Relaxed point defects in CaMgPd6 (P4/mmm)

Each is one defect in a periodic cell, named by the atoms that it adds and removes. Nearby atoms may have rearranged, and its site needn't be the most stable one. Unless it was free, the lattice is the bulk crystal's, which may come from another functional.

One interstitial H atom (Ca2HMg2Pd12), relaxed in r2SCAN with the lattice free:
17
Lattice="-4.0319 -4.033 -0.0001 0 8.066 0 0 20.165 -8.0091" pbc="T T T"
Pd -2.115 16.201 -5.958
Pd -0.102 18.215 -5.958
Pd -2.115 20.228 -5.958
Pd -0.097 22.248 -5.958
Pd -2.116 10.149 -4.081
Mg -0.1 12.165 -4.082
Pd -2.115 14.182 -4.074
Mg -0.1 16.198 -4.082
Pd -2.116 4.111 -2.177
Pd -0.111 6.116 -2.177
Pd -2.116 8.12 -2.177
Pd -0.088 10.149 -2.177
H -2.106 10.149 -1.858
Pd -2.115 -1.95 -0.065
Ca -0.099 0.066 -0.048
Pd -2.116 2.083 -0.015
Ca -0.099 4.099 -0.048
